Relaxed crystal structures

LiTlCd2O4 (Cm), relaxed in r2SCAN:
{"group": "Cm", "cell": {"a": 11.78, "b": 3.736, "c": 6.326, "beta": 121.55}, "sites": [["Li", "2a", 0, 0, 0], ["Tl", "2a", 0.4583, 0, 0.4768], ["Cd", "2a", 0.2491, 0, 0.8937], ["Cd", "2a", 0.7036, 0, 0.372], ["O", "2a", 0.2229, 0, 0.2138], ["O", "2a", 0.4711, 0, 0.1348], ["O", "2a", 0.6805, 0, 0.695], ["O", "2a", 0.9389, 0, 0.6421]]}

LiTlCa2O4 (I4/mmm), relaxed in r2SCAN:
{"group": "I4/mmm", "cell": {"a": 4.698, "c": 9.434}, "sites": [["Tl", "2a", 0, 0, 0], ["Li", "2b", 0, 0, 0.5], ["Ca", "4d", 0, 0.5, 0.25], ["O", "4c", 0, 0.5, 0], ["O", "4e", 0, 0, 0.2406]]}

LiTlSr2O4 (P2/m), relaxed in r2SCAN:
{"group": "P2/m", "cell": {"a": 5.874, "b": 3.651, "c": 5.718, "beta": 105.56}, "sites": [["Tl", "1a", 0, 0, 0], ["Li", "1e", 0.5, 0.5, 0], ["Sr", "1f", 0, 0.5, 0.5], ["Sr", "1g", 0.5, 0, 0.5], ["O", "2m", 0.7754, 0, 0.2413], ["O", "2n", 0.2665, 0.5, 0.2319]]}

LiTlSr2O4 (I4/mmm), relaxed in r2SCAN:
{"group": "I4/mmm", "cell": {"a": 4.924, "c": 10.02}, "sites": [["Tl", "2a", 0, 0, 0], ["Li", "2b", 0, 0, 0.5], ["Sr", "4d", 0, 0.5, 0.25], ["O", "4c", 0, 0.5, 0], ["O", "4e", 0, 0, 0.2217]]}

Li2TlLaO4 (I-42m), relaxed in r2SCAN:
{"group": "I-42m", "cell": {"a": 5.479, "c": 6.93}, "sites": [["Tl", "2a", 0, 0, 0], ["La", "2b", 0, 0, 0.5], ["Li", "4d", 0, 0.5, 0.25], ["O", "8i", 0.2328, 0.2328, 0.1725]]}

KLiTl2O4 (I-42m), relaxed in r2SCAN:
{"group": "I-42m", "cell": {"a": 5.199, "c": 9.751}, "sites": [["Li", "2a", 0, 0, 0], ["K", "2b", 0, 0, 0.5], ["Tl", "4d", 0, 0.5, 0.25], ["O", "8i", 0.2045, 0.2045, 0.1356]]}

LiTlO2 (I-42d), relaxed in r2SCAN:
{"group": "I-42d", "cell": {"a": 4.698, "c": 9.947}, "sites": [["Tl", "4a", 0, 0, 0], ["Li", "4b", 0, 0, 0.5], ["O", "8d", 0.2823, 0.25, 0.125]]}

LiTlO2 (Pmc21), relaxed in r2SCAN:
{"group": "Pmc2_1", "cell": {"a": 3.523, "b": 5.687, "c": 5.392}, "sites": [["Tl", "2a", 0, 0.2999, 0], ["Li", "2b", 0.5, 0.8222, -0.0049], ["O", "2a", 0, 0.3248, 0.4021], ["O", "2b", 0.5, 0.8631, 0.3521]]}

LiTlO2 (P2/m), relaxed in r2SCAN:
{"group": "P2/m", "cell": {"a": 5.943, "b": 3.284, "c": 5.361, "beta": 91.49}, "sites": [["Tl", "1a", 0, 0, 0], ["Tl", "1e", 0.5, 0.5, 0], ["Li", "2m", 0.2635, 0, 0.5579], ["O", "2m", 0.3354, 0, 0.2222], ["O", "2n", 0.8272, 0.5, 0.2381]]}

LiTlCaO3 (Imm2), relaxed in r2SCAN:
{"group": "Imm2", "cell": {"a": 3.33, "b": 4.637, "c": 9.87}, "sites": [["Tl", "2a", 0, 0, 0], ["Ca", "2a", 0, 0, 0.3263], ["Li", "2a", 0, 0, 0.6439], ["O", "2b", 0, 0.5, 0.0011], ["O", "2b", 0, 0.5, 0.3413], ["O", "2b", 0, 0.5, 0.6602]]}

LiTlO2 (Pmc21), relaxed in r2SCANh:
{"group": "Pmc2_1", "cell": {"a": 3.506, "b": 5.661, "c": 5.364}, "sites": [["Tl", "2a", 0, 0.2999, 0], ["Li", "2b", 0.5, 0.8225, -0.0046], ["O", "2a", 0, 0.3263, 0.401], ["O", "2b", 0.5, 0.8619, 0.3533]]}

LiTlO2 (I41/amd), relaxed in r2SCANh:
{"group": "I4_1/amd", "origin": 1, "cell": {"a": 4.537, "c": 9.174}, "sites": [["Tl", "4a", 0, 0, 0], ["Li", "4b", 0, 0, 0.5], ["O", "8e", 0, 0, 0.2437]]}
